Relaxed surfaces of NaMg6AlGe3O14FH (P-1)

Miller indices refer to the conventional cell with roughly a = 5.3 Å, b = 9.1 Å, c = 12.4 Å, alpha = 89.8°, beta = 82.0°, gamma = 90.1°. A slab's termination, or an adsorbate's site, needn't be the most stable one. Unless it was free, the lattice is the bulk crystal's, which may come from another functional.

A (101) slab (6 Al, 6 F, 18 Ge, 6 H, 36 Mg, 6 Na and 84 O atoms), relaxed in r2SCAN with the first 62 atoms held:
162
Lattice="9.1301 0 0 -0.0753 12.8358 0 0 0 29.6521" pbc="T T F"
O 4.033 7.816 11.639
O 5.268 0.409 12.071
O 8.366 0.417 12.08
F 2.282 0.545 12.124
F 6.814 4.951 12.469
O 0.73 5.079 12.513
O 3.828 5.087 12.522
Mg 2.227 3.819 13.049
Mg 5.316 3.761 13.048
Mg 8.381 3.806 13.049
Ge 3.762 6.749 13.033
Al 0.727 6.751 12.981
O 4.988 10.516 12.953
O 8.485 10.528 13.013
O 2.181 10.383 13.345
O 0.744 2.377 13.572
O 3.802 2.381 13.565
O 6.82 2.39 13.562
Na 6.946 8.733 13.603
O 2.26 7.173 13.772
Mg 8.365 0.958 14.037
Mg 2.254 1.003 14.079
Mg 5.318 0.973 14.071
O 8.568 7.084 14.127
Ge 0.64 10.816 14.147
Ge 3.69 10.849 14.104
O 5.08 7.09 14.173
H 6.826 11.663 14.355
O 0.712 12.503 14.607
O 3.696 12.511 14.602
O 6.748 12.582 14.623
O 2.281 4.282 15.029
O 8.317 4.361 15.045
O 5.333 4.353 15.05
H 2.203 5.201 15.297
Ge 5.339 6.015 15.548
Ge 8.388 6.048 15.505
O 0.461 9.78 15.525
O 3.949 9.774 15.479
Mg 6.85 3.025 15.574
Mg 0.739 3.07 15.615
Mg 3.787 3.055 15.582
O 6.769 9.691 15.88
Na 2.083 8.131 16.05
O 2.284 1.638 16.091
O 5.303 1.648 16.087
O 8.36 1.652 16.08
O 6.848 6.481 16.307
Mg 0.723 0.223 16.603
Mg 6.878 0.209 16.603
Mg 3.788 0.267 16.604
O 0.544 6.336 16.64
Ge 5.267 10.115 16.619
O 4.041 6.348 16.699
Al 8.302 10.113 16.672
O 5.201 11.777 17.13
O 8.299 11.785 17.14
F 2.215 11.913 17.183
F 6.822 3.483 17.529
O 0.739 3.611 17.572
O 3.836 3.619 17.581
O 4.996 9.048 18.013
F 6.813 6.057 7.245
O 0.667 6.214 7.262
O 3.779 6.207 7.267
Mg 2.185 4.999 7.828
Al 0.627 7.806 7.792
O 2.142 8.617 7.922
O 8.491 12.044 7.852
Mg 5.331 5.086 7.973
Mg 8.309 5.089 7.993
O 5.209 12.15 8.091
Ge 3.411 7.515 8.297
O 2.23 11.909 8.293
Na 6.85 10.704 8.425
O 0.746 3.793 8.597
O 3.749 3.805 8.566
O 6.814 3.753 8.57
O 8.568 8.378 8.89
Ge 0.611 12.265 8.946
Mg 8.334 2.351 9.04
Ge 3.787 12.319 8.966
H 6.608 0.36 9.055
Mg 2.248 2.444 9.117
Mg 5.289 2.411 9.068
O 4.754 8.353 9.062
O 0.772 1.156 9.509
O 3.742 1.184 9.545
O 6.797 1.196 9.525
O 2.564 6.377 9.622
O 5.348 5.778 9.989
O 8.341 5.768 9.973
H 2.059 6.893 10.279
Ge 8.375 7.471 10.374
O 0.46 11.296 10.441
Mg 6.828 4.436 10.528
Mg 3.832 4.482 10.53
Ge 5.306 7.448 10.475
O 3.863 11.291 10.486
Mg 0.634 4.406 10.593
O 6.75 11.107 10.864
O 2.266 3.202 11.043
Na 2.101 9.88 11.03
O 5.286 3.114 11.058
O 8.329 3.082 11.05
O 6.845 7.973 11.128
Mg 0.704 1.611 11.53
Mg 6.853 1.616 11.533
Mg 3.792 1.692 11.54
O 0.575 7.733 11.482
Ge 5.233 11.577 11.532
Al 8.298 11.58 11.572
Mg 5.313 2.336 18.112
Mg 2.252 2.412 18.119
Mg 8.4 2.417 18.122
Al 0.731 5.284 18.08
Ge 3.796 5.287 18.12
O 8.454 9.131 18.17
O 2.184 8.891 18.524
O 6.838 0.826 18.609
O 0.776 0.946 18.602
O 3.818 0.914 18.594
Na 6.928 6.984 18.622
O 2.279 5.757 18.788
Mg 2.201 12.428 19.124
Mg 5.197 12.382 19.122
Mg 8.395 12.458 19.059
O 5.166 5.573 19.166
O 8.569 5.568 19.211
Ge 3.723 9.416 19.177
Ge 0.654 9.393 19.278
H 6.97 9.971 19.373
O 0.688 11.096 19.679
O 3.681 11.086 19.663
O 6.465 10.487 20.03
O 2.308 2.833 20.127
O 5.362 2.844 20.107
O 8.332 2.872 20.143
Mg 6.856 1.584 20.535
Mg 3.815 1.617 20.584
Mg 0.77 1.677 20.612
H 2.497 3.668 20.597
O 4.275 8.511 20.59
Ge 5.242 4.545 20.687
Ge 8.418 4.599 20.706
O 0.461 8.486 20.762
O 5.356 0.223 21.087
O 8.358 0.235 21.055
O 2.29 0.275 21.083
Na 2.179 6.16 21.227
O 6.799 4.955 21.359
Ge 5.618 9.349 21.356
O 3.82 4.714 21.561
O 6.887 8.247 21.73
Mg 0.72 11.775 21.659
Mg 3.698 11.778 21.679
O 0.538 4.82 21.8
Mg 6.844 11.865 21.824
Al 8.402 9.058 21.86
O 5.25 10.657 22.385
O 8.362 10.65 22.39
F 2.216 10.807 22.408

A (01-1) slab (4 Al, 4 F, 12 Ge, 4 H, 24 Mg, 4 Na and 56 O atoms), relaxed in r2SCAN:
108
Lattice="5.2679 0 0 -1.7053 15.2989 0 0 0 29.3256" pbc="T T F"
O 4.781 1.106 6.912
H -0.988 10.396 7.303
Mg 0.892 6.072 7.603
O 0.914 14.278 7.713
O -0.647 7.087 7.919
Ge 2.463 15.146 7.895
O 0.221 4.372 8.051
O 3.935 9.996 8.1
Mg 4.632 2.597 8.305
O 3.495 13.74 8.318
Mg 3.903 5.38 8.828
Al -0.615 8.577 8.828
Ge -0.193 13.993 9.043
O 2.091 6.249 9.15
O 3.888 0.871 9.302
O 3.07 3.551 9.281
Na 2.285 11.131 9.333
O 1.029 8.905 9.41
Mg 1.292 4.404 9.828
Mg 2.261 1.774 9.894
O 0.268 12.506 9.902
Ge 2.076 7.738 10.141
O -0.335 15.285 10.22
O 3.69 8.325 10.297
O 0.494 2.654 10.459
F -0.419 5.326 10.551
Mg 4.894 0.831 10.979
Mg 3.983 3.628 11.167
O 3.344 11.394 11.397
Ge -0.332 12.074 11.532
F 2.284 14.46 11.577
O 3.099 1.832 11.745
O 2.196 4.573 11.731
O 1.523 7.359 11.794
O 0.699 10.812 12.168
Mg 0.54 15.248 12.162
Mg 1.343 2.793 12.434
Na -0.522 8.643 12.426
O -0.332 13.466 12.597
Ge 2.145 5.993 12.721
Al 2.309 11.156 12.802
O 0.485 0.905 12.861
O 4.841 3.695 13.01
O 3.756 6.358 13.346
Mg 3.176 14.292 13.351
Mg 3.985 1.878 13.657
O 2.907 9.708 13.666
O 2.304 12.536 13.854
Ge -0.492 5.084 14.059
O 1.133 5.785 14.147
O 1.397 15.293 14.08
O 2.218 2.729 14.241
H -0.306 10.948 14.429
Mg 0.575 13.397 14.494
Mg 1.326 0.979 14.832
H 2.207 3.428 14.897
O -0.318 11.648 15.085
O 0.767 8.592 15.178
O -1.202 14.383 15.246
Ge 2.392 9.292 15.266
O 4.864 1.84 15.472
O 4.261 4.669 15.66
Mg 3.183 12.498 15.669
Mg 3.992 0.085 15.974
O 3.413 8.018 15.98
O 2.328 10.681 16.316
Al 4.859 3.22 16.524
O 1.415 13.472 16.464
Ge -0.244 8.384 16.605
O 2.232 0.91 16.728
Na 2.422 5.734 16.9
Mg 0.557 11.584 16.892
O 1.201 3.564 17.158
Mg -0.345 14.428 17.164
O 0.377 7.017 17.531
O -0.296 9.804 17.594
O -1.199 12.545 17.58
F 3.179 15.216 17.748
Ge 2.232 2.302 17.794
O 3.824 2.983 17.929
Mg 3.186 10.749 18.159
Mg 2.274 13.545 18.347
F 2.319 9.051 18.775
O 1.406 11.723 18.867
O 3.478 6.051 19.028
O 0.53 14.39 19.106
Ge -0.175 6.638 19.185
O 1.632 1.871 19.423
Mg -0.36 12.603 19.432
Mg 0.609 9.973 19.498
O 0.871 5.472 19.916
Na 4.883 3.246 19.993
O -1.17 10.825 20.044
O 3.28 13.506 20.024
O -0.191 8.128 20.176
Ge 2.094 0.383 20.283
Al 2.515 5.799 20.497
Mg 3.265 8.997 20.497
O 3.673 0.637 21.007
Mg 2.536 11.78 21.021
O 3.233 4.381 21.226
O 1.679 10.005 21.274
O 2.547 7.29 21.407
Ge 3 14.529 21.43
O 0.986 0.099 21.613
Mg 1.008 8.305 21.723
H 2.888 3.98 22.023
O 2.387 13.271 22.414

A (13-1) slab (10 Al, 10 F, 30 Ge, 10 H, 60 Mg, 10 Na and 140 O atoms), relaxed in r2SCAN:
270
Lattice="14.1562 0 0 -6.3494 16.4839 0 0 0 29.0199" pbc="T T F"
H 7.611 1.403 7.438
O 8.401 8.789 7.405
O 8.253 1.075 8.064
O 9.27 4.031 8.31
F -2.27 9.405 8.285
O 10.503 6.81 8.428
O 0.045 14.987 8.475
Ge 9.067 7.799 8.552
Na 8.061 10.687 8.597
O -1.768 12.382 8.593
O -4.961 13.466 8.63
O 3.668 5.244 8.809
Mg 9.66 2.072 9.002
Mg 10.989 4.951 8.976
Mg -1.955 7.664 9.034
O 5.858 10.768 9.011
Mg 1.878 15.817 8.958
Mg -0.941 10.501 9.062
Ge -3.288 13.089 9.147
Mg 0.424 13.16 9.052
O -5.123 16.139 9.054
Ge 8.087 4.863 9.181
O 4.819 7.917 9.154
O 7.854 6.535 9.29
Al -1.324 15.524 9.278
O 11.554 2.904 9.489
O -1.342 5.677 9.523
O 0.988 11.261 9.492
O 2.436 13.93 9.5
O 10.271 0.118 9.551
O -0.124 8.444 9.587
Al 8.182 14.638 9.596
Na 4.665 3.476 9.659
Ge 3.846 6.583 9.801
Ge 5.095 9.504 9.834
O -2.698 14.651 9.776
Mg 12.098 0.87 9.924
H 5.396 12.119 9.891
Mg 4.514 14.693 9.887
O 6.523 15.325 9.861
Mg -0.845 3.774 10.041
Mg 0.489 6.51 10.027
Mg 1.668 9.264 9.993
Mg 2.977 12.03 9.956
O 5.172 0.545 10.106
O 6.945 3.935 10.058
O 9.147 8.833 10.072
Ge 1.138 0.807 10.263
O -0.222 1.823 10.358
O 2.312 7.329 10.378
O 3.484 10.097 10.377
O -3.837 11.962 10.414
O 4.823 12.79 10.36
F 0.909 4.573 10.471
O 10.316 5.082 10.904
O 9.104 2.343 10.951
O -2.497 7.879 11.01
F 0.121 13.41 11.027
O 1.403 16.148 10.996
O -1.293 10.657 11.064
O 4.735 6.083 11.336
O 6.085 9.12 11.331
O -5.492 14.284 11.306
O 2.417 0.897 11.358
H 9.701 5.629 11.408
Ge 6.262 0.447 11.469
Mg 9.622 0.461 11.466
Al 7.653 3.12 11.489
Mg 10.86 3.181 11.503
Ge 10.1 8.511 11.479
Mg 0.546 11.484 11.543
Mg 1.942 14.231 11.486
Mg -1.991 5.966 11.567
Mg -0.716 8.711 11.564
Ge -2.811 11.292 11.618
O 3.683 3.428 11.719
O 7.554 11.603 11.69
Na 6.897 6.922 11.938
O 11.596 1.182 11.971
O -1.365 3.965 12.004
O -0.039 6.73 12.015
O 1.202 9.538 12.013
O 2.491 12.273 12.003
Na -3.155 14.928 12.028
O 3.915 14.976 11.979
O 6.497 1.998 12.17
Mg 1.87 7.541 12.442
O -3.741 10.021 12.412
Mg 3.136 10.3 12.425
Ge 6.479 10.413 12.424
Mg 4.496 13.014 12.369
Ge 7.842 13.187 12.376
Mg -0.704 2.062 12.523
Al 2.655 2.264 12.491
Mg 0.606 4.773 12.5
Ge 3.955 4.986 12.464
Mg 5.8 15.744 12.489
O 9.307 7.431 12.59
O 7.886 4.382 12.668
O -2.475 12.645 12.718
O -0.914 15.871 12.658
H -5.766 16.104 12.778
O 13.932 0.11 12.949
O 1.099 2.86 12.953
O 2.407 5.651 12.957
F 3.556 8.457 13.005
O 4.979 11.135 12.97
O 6.328 13.842 12.968
F 9.252 0.637 13.449
O 10.415 3.395 13.532
O 11.694 6.158 13.51
O -1.106 8.92 13.53
O 0.137 11.743 13.528
O 1.464 14.48 13.502
O 3.511 1.511 13.833
H -1.977 9.195 13.827
O 7.367 9.779 13.815
O 8.89 12.914 13.798
O 4.953 4.69 13.87
Ge 8.916 4.164 14.046
Mg 12.221 4.296 14.039
Al 10.189 6.865 14.026
Mg -0.665 6.992 14.043
Mg 1.98 12.528 14.026
Ge -0.032 15.194 14.015
Mg 3.309 15.267 14.034
Mg 10.96 1.513 14.053
Mg 0.648 9.763 14.074
Ge -1.382 12.378 14.072
O 6.26 7.198 14.181
O -3.961 15.365 14.236
Na 5.837 2.497 14.368
O 12.864 2.275 14.52
O 0.004 5.05 14.514
O 1.301 7.817 14.506
O 2.598 10.592 14.5
O 3.895 13.323 14.497
O 5.217 16.028 14.523
Na 9.625 10.37 14.652
O 9.202 5.669 14.839
O -1.083 13.986 14.784
Ge 2.688 0.488 14.948
Mg 0.657 3.104 14.946
Mg 13.482 0.339 14.994
Mg 1.971 5.875 14.977
Al 5.273 6.001 14.994
Mg 3.241 8.571 14.981
Ge 6.546 8.703 14.974
Mg 4.502 11.354 14.967
Mg 5.803 14.083 14.986
Ge -5.012 14.157 15.005
O 8.095 3.088 15.205
H 3.282 3.671 15.193
O 10.508 8.176 15.15
O -2.205 11.356 15.187
O 0.222 16.437 15.222
O 1.169 1.124 15.492
O 2.412 3.947 15.49
O 3.768 6.708 15.51
O 5.047 9.472 15.487
O 7.648 14.87 15.518
F 6.21 12.23 15.571
O 10.482 1.732 16.05
F 11.906 4.41 16.015
O -1.101 7.216 16.063
O 0.207 10.007 16.067
O 1.53 12.757 16.071
O 2.785 15.509 16.052
H 0.723 13.247 16.242
O 3.781 0.221 16.302
O 6.155 5.436 16.43
O 7.576 8.485 16.352
O -4.129 13.48 16.362
Mg 0.699 8.094 16.52
Al -1.349 10.603 16.529
Mg 2.01 10.804 16.497
Mg 3.312 13.606 16.531
Ge 8.982 2.453 16.596
Mg 12.326 2.567 16.595
O 5.046 2.846 16.608
Mg -0.564 5.325 16.578
Ge -2.65 7.881 16.556
Ge 1.271 16.164 16.644
Mg 4.616 16.337 16.651
O 8.965 10.869 16.85
O 12.971 0.594 17.017
O 0.104 3.329 17.007
O 1.345 6.137 17.005
O 2.671 8.902 17.016
O 3.865 11.685 17.049
Na -1.889 14.423 16.992
O 5.197 14.375 17.041
Na 8.565 5.945 17.082
O 7.908 1.264 17.33
O -2.377 9.439 17.301
Ge 4.117 1.574 17.402
Mg 0.76 1.383 17.477
Mg 2.022 4.156 17.456
Ge 5.361 4.355 17.541
Mg 3.296 6.901 17.453
Mg 4.602 9.686 17.517
Al 7.809 9.747 17.531
Mg 7.17 15.12 17.533
H 5.761 7.237 17.612
Mg 5.84 12.405 17.554
Ge 9.2 12.42 17.551
O 9.377 3.747 17.689
O 10.727 6.784 17.684
O -1.112 11.969 17.662
O 0.448 15.066 17.714
O 2.599 2.21 17.956
O 3.803 4.988 18.01
O 7.709 13.202 18.024
F -5.165 15.941 17.993
O 5.146 7.785 18.116
O 6.358 10.524 18.069
F 0.396 8.293 18.549
O 5.143 0.904 18.606
O 11.978 2.769 18.643
O -1.007 5.538 18.642
O 10.639 0.077 18.66
O 1.528 11.043 18.662
Ge 0.167 12.06 18.757
O 6.315 4.034 18.948
O -3.866 12.322 18.914
Mg -0.362 3.603 19.027
Mg 0.817 6.356 18.993
O 8.517 8.932 18.962
Mg 2.15 9.093 18.979
H 10.066 0.748 19.129
Mg 12.485 0.837 19.064
Mg 3.364 11.997 19.096
Mg 4.599 14.658 19.133
Ge 10.367 3.362 19.186
Ge 11.616 6.284 19.219
O 2.59 14.025 19.159
O -2.346 14.699 19.244
O 1.43 4.422 19.433
Na -3.359 9.391 19.361
Al 0.93 14.712 19.424
O 0.317 1.606 19.528
O 2.647 7.19 19.497
O 3.908 9.963 19.531
O 5.191 12.749 19.469
O 6.676 15.421 19.52
O 7.608 6.331 19.73
Al -3.719 13.827 19.742
Ge 7.375 8.004 19.839
O 10.643 4.949 19.866
Ge -1.755 16.262 19.873
O 9.604 2.099 20.009
Mg 2.247 2.365 19.958
Mg 3.261 5.203 19.986
Mg 4.473 7.916 20.044
Mg 5.801 10.795 20.018
O 0.08 13.211 19.966
Mg -5.467 16.191 19.968
Mg 7.234 13.534 20.062
O -2.362 7.623 20.211
O 3.074 0.484 20.427
Na 7.401 2.18 20.423
O -0.082 15.884 20.39
Ge 6.395 5.068 20.468
O -5.088 14.364 20.545
O 4.959 6.056 20.592
F 3.575 3.462 20.735
O 6.192 8.836 20.71
O 7.209 11.792 20.956
O 7.061 4.078 21.614
H 7.851 11.463 21.582

A (-121) slab (8 Al, 8 F, 24 Ge, 8 H, 48 Mg, 8 Na and 112 O atoms), relaxed in r2SCAN with the first 78 atoms held:
216
Lattice="13.9522 0 0 5.2165 13.16 0 0 0 27.8181" pbc="T T F"
O 5.49 0.715 11.595
Mg 8.428 6.982 11.607
F 2.462 3.444 11.701
O 6.792 8.23 11.728
Ge 9.782 10.062 11.678
Ge 13.411 1.482 11.877
Mg 14.725 4.537 11.943
O 13.066 5.874 12.016
Mg 11.42 7.177 12.139
O 8.953 0.964 12.194
O 17.331 10.918 12.215
O 5.418 3.517 12.309
O 9.767 8.436 12.28
O 11.806 1.035 12.374
Mg 3.765 4.776 12.45
O 6.232 10.989 12.395
O 16.071 6.079 12.572
Mg 14.412 7.416 12.646
Ge 15.726 10.471 12.712
Ge 5.403 1.891 12.911
O 8.393 3.723 12.861
F 12.723 8.509 12.888
Mg 6.757 4.971 12.982
O 9.696 11.238 12.994
O 5.11 6.268 13.097
O 0.558 1.328 13.208
Mg 3.451 7.643 13.23
Na 7.566 12.933 13.155
Al 4.741 10.661 13.304
Ge 8.415 2.071 13.406
O 11.403 3.987 13.354
O 15.701 8.858 13.392
Mg 9.757 5.144 13.524
H 11.453 3.069 13.632
O 8.1 6.477 13.633
O 3.962 1.534 13.841
Mg 6.392 7.847 13.764
O 6.797 1.585 13.95
O 14.413 4.122 13.899
O 4.756 9.038 13.919
O 12.372 11.575 13.868
O 15.207 11.626 13.977
Mg 12.777 5.313 14.054
O 11.068 6.683 14.185
H 7.715 10.091 14.186
Mg 9.411 8.016 14.294
O 3.468 4.302 14.426
Ge 10.753 11.089 14.413
Al 14.427 2.499 14.514
O 7.766 9.173 14.464
Mg 15.717 5.517 14.588
O 18.611 11.832 14.611
Na 11.603 0.227 14.663
O 14.058 6.892 14.721
O 9.473 1.922 14.825
Mg 12.412 8.189 14.836
F 6.445 4.651 14.93
Ge 13.765 11.269 14.907
O 10.775 9.437 14.957
Ge 3.443 2.689 15.106
Mg 4.757 5.744 15.172
O 3.098 7.081 15.246
O 12.937 2.171 15.423
Mg 15.403 8.384 15.368
O 7.362 12.125 15.444
O 9.402 4.724 15.538
O 13.75 9.643 15.509
O 1.838 2.242 15.603
O 10.215 12.196 15.624
Mg 7.749 5.983 15.679
O 6.102 7.286 15.802
Mg 4.443 8.623 15.875
Ge 5.757 11.678 15.941
Ge 9.387 3.098 16.14
O 12.377 4.93 16.09
F 16.707 9.716 16.117
Mg 10.74 6.178 16.211
O 13.679 12.445 16.223
H 13.544 6.972 7.127
O 6.316 1.953 7.314
O 7.393 9.124 7.364
Mg 4.81 3.173 7.721
O 4.395 9.166 7.704
O 9.429 2.131 7.824
O 3.279 4.399 7.828
O 13.946 6.406 7.783
Mg 15.647 5.575 7.921
Al 6.357 0.484 8.134
Mg 7.715 3.274 8.12
O 10.505 9.633 8.115
Na 8.601 10.871 8.161
F 12.328 2.495 8.278
Ge 6.066 8.908 8.316
O 6.138 4.54 8.369
O 6.819 12.518 8.422
Mg 4.521 5.799 8.519
O 2.865 7.01 8.595
O 13.094 12.972 8.621
Ge 9.324 0.716 8.727
Mg 10.754 3.482 8.737
O 9.057 4.715 8.812
Ge 17.216 8.66 8.904
Mg 7.461 5.99 8.961
O 5.865 7.233 8.998
O 13.28 9.756 9.043
O 10.23 13.018 8.973
O 1.31 2.301 9.11
Mg 13.632 3.476 9.295
Ge 11.615 9.326 9.319
O 16.125 9.917 9.261
Ge 1.371 0.598 9.513
O 12.003 4.894 9.451
Mg 10.426 6.19 9.518
O 4.413 2.521 9.624
Mg 2.672 3.607 9.689
F 8.758 7.274 9.662
O 15.072 5.002 9.827
Mg 13.358 6.445 9.775
O 5.733 9.97 9.777
O 10.422 0.173 9.9
Na 17.856 11.732 9.857
O 11.682 7.654 10.033
O 7.425 2.691 10.079
Al 14.598 9.458 10.084
Ge 4.328 0.865 10.229
Mg 5.766 3.948 10.347
O 4.147 5.353 10.497
O 13.872 0.363 10.591
H 7.426 1.898 10.624
O 10.385 2.895 10.648
Mg 16.278 6.498 10.554
O 14.748 7.799 10.65
O 8.394 10.393 10.665
O 2.74 0.5 10.794
Mg 8.788 4.119 10.845
O 3.775 8.213 10.778
O 11.251 10.377 10.818
O 7.096 5.458 10.982
Mg 5.501 6.836 11.023
H 3.775 9.107 11.169
Ge 6.786 9.902 11.164
Al 10.454 1.303 11.317
O 13.39 3.121 11.262
Mg 11.736 4.337 11.387
O 14.571 10.597 11.444
O 10.052 5.678 11.522
Na 12.739 11.997 11.513
Na 6.43 1.163 16.305
O 9.117 7.482 16.296
O 4.597 2.563 16.374
Mg 7.433 8.823 16.431
Al 8.715 11.857 16.501
H 15.393 4.053 16.649
O 5.778 10.039 16.556
Ge 12.382 3.258 16.654
Mg 13.667 6.323 16.795
O 12.073 7.702 16.836
O 7.918 2.783 17
O 15.393 4.947 17.04
Mg 10.38 9.041 16.973
O 16.428 12.66 17.024
O 10.774 2.767 17.153
O 4.421 5.361 17.168
O 8.784 10.265 17.17
H 11.742 11.262 17.194
O 5.297 12.797 17.227
Mg 2.89 6.662 17.264
O 15.022 7.807 17.321
Mg 13.403 9.212 17.471
Ge 14.841 12.295 17.589
Al 4.571 3.702 17.734
O 11.744 10.469 17.739
O 7.487 5.506 17.785
O 8.747 12.987 17.918
Na 1.313 1.428 17.961
O 13.436 3.19 18.041
Mg 5.811 6.715 18.043
O 4.097 8.158 17.991
Mg 16.497 9.553 18.129
F 10.411 5.886 18.156
O 14.756 10.639 18.194
Mg 8.743 6.97 18.3
Ge 17.798 12.562 18.305
O 7.165 8.266 18.367
Ge 7.554 3.834 18.499
Mg 5.537 9.684 18.523
O 3.044 3.243 18.557
O 17.858 10.859 18.708
O 8.938 0.141 18.845
O 5.889 3.404 18.775
O 13.304 5.927 18.82
Ge 1.953 4.5 18.914
Mg 11.708 7.17 18.858
O 10.112 8.445 19.006
Mg 8.415 9.678 19.081
Ge 9.844 12.444 19.091
O 6.074 0.188 19.197
O 16.303 6.15 19.223
Mg 14.647 7.361 19.299
O 12.35 0.642 19.396
O 13.031 8.62 19.449
Ge 13.103 4.252 19.502
F 6.841 10.665 19.54
Na 10.567 2.289 19.657
O 8.664 3.527 19.703
Mg 11.454 9.886 19.698
Al 12.811 12.676 19.684
Mg 3.522 7.585 19.897
O 5.223 6.754 20.035
O 15.89 8.761 19.99
O 9.74 11.029 19.994
O 14.773 3.994 20.114
Mg 14.359 9.987 20.097
O 11.776 4.036 20.455
O 12.853 11.207 20.505
H 5.625 6.188 20.691
